Hexagonal In3Cl2Br from first principles

This crystal was modelled from Tl3Cl2Br (P-6m2; itself a randomly generated crystal) by replacing Tl by In.

PBE: plane-wave DFT (VASP), gave the structure
PET-OMat-S: machine-learned potential, relaxed for itself
LAK: meta-GGA DFT (VASP), relaxed for itself
LDA: plane-wave DFT (GPAW), relaxed for itself

Computing times, on virtual CPUs of a shared server
Method | k-points | One run
PBE (VASP) | 7×7×2 | not given
LDA (GPAW) | 7×7×2 | 58 s on 2 CPUs
LAK (VASP) | 7×7×2 | not given
PET-OMat-S | n/a | under 1 s on 1 CPU
One run is the wall time to compute the 6-atom cell from scratch, at fixed geometry with those k-points, plus any analysis of its bands, orbitals and charges, which differs between methods.

A machine-learned potential finds that this structure, once disturbed, distorts and gains at least 21 meV per atom. The formation energy's elemental references include the Br2 molecule.

The crystal is hexagonal (P-6m2). Its primitive cell in fractional coordinates:
a, b, c = 4.467, 4.467, 12.054 Å; α, β, γ = 90°, 90°, 120°
Cl 0.3333 0.6667 0.336
Cl 0.3333 0.6667 0.664
Br 0 0 0
In 0.6667 0.3333 0.8251
In 0.6667 0.3333 0.5
In 0.6667 0.3333 0.1749

Property | Method and value
Band gap (eV) | PBE gives 1.29, LAK gives 1.91, LDA gives 0.45
Formation energy (eV/atom) | PBE gives −0.781, PET-OMat-S gives −0.879, LDA gives −0.801
Volume per atom (Å³) | PBE gives 34.72, PET-OMat-S gives 34.84, LAK gives 36.13, LDA gives 28.32
Bulk modulus (GPa) | PBE gives 17, PET-OMat-S gives 17
Harmonic-mean electron mass (m_e) | PBE gives 0.239, LDA gives 0.389
Harmonic-mean hole mass (m_e) | PBE gives 0.31, LDA gives 0.24
Shear modulus (GPa) | PBE gives 4, PET-OMat-S gives 3

In PBE the gap is direct; the valence edge is mainly In s, Cl p and Br p; the conduction edge is mainly In p.

At 0 K, PBE finds a vibration that is very soft or unstable, though PBE in the program GPAW finds no imaginary vibration at the zone centre.